Relaxed crystal structures

TlErS2 (R-3m), relaxed in r2SCAN+rVV10:
{"group": "R-3m", "cell": {"a": 3.947, "c": 22.393}, "sites": [["Tl", "3a", 0, 0, 0], ["Er", "3b", 0, 0, 0.5], ["S", "6c", 0, 0, 0.2326]]}

TlLuSe2 (R-3m), relaxed in r2SCAN+rVV10:
{"group": "R-3m", "cell": {"a": 4.042, "c": 46.955}, "sites": [["Lu", "3a", 0, 0, 0], ["Lu", "3b", 0, 0, 0.5], ["Tl", "6c", 0, 0, 0.416], ["Se", "6c", 0, 0, 0.2999], ["Se", "6c", 0, 0, 0.2002]]}

TlAgLu2Se4 (R-3m), relaxed in r2SCAN+rVV10:
{"group": "R-3m", "cell": {"a": 4.056, "c": 42.611}, "sites": [["Tl", "3a", 0, 0, 0], ["Ag", "3b", 0, 0, 0.5], ["Lu", "6c", 0, 0, 0.2428], ["Se", "6c", 0, 0, 0.3873], ["Se", "6c", 0, 0, 0.1273]]}

TlLu2AuSe4 (R-3m), relaxed in r2SCAN+rVV10:
{"group": "R-3m", "cell": {"a": 4.087, "c": 41.887}, "sites": [["Tl", "3a", 0, 0, 0], ["Au", "3b", 0, 0, 0.5], ["Lu", "6c", 0, 0, 0.2417], ["Se", "6c", 0, 0, 0.3881], ["Se", "6c", 0, 0, 0.1286]]}

TlAgLu2Se4 (R-3m), relaxed in r2SCAN+rVV10:
{"group": "R-3m", "cell": {"a": 4.026, "c": 43.087}, "sites": [["Tl", "3a", 0, 0, 0], ["Ag", "3b", 0, 0, 0.5], ["Lu", "6c", 0, 0, 0.4234], ["Se", "6c", 0, 0, 0.1271], ["Se", "6c", 0, 0, 0.2797]]}
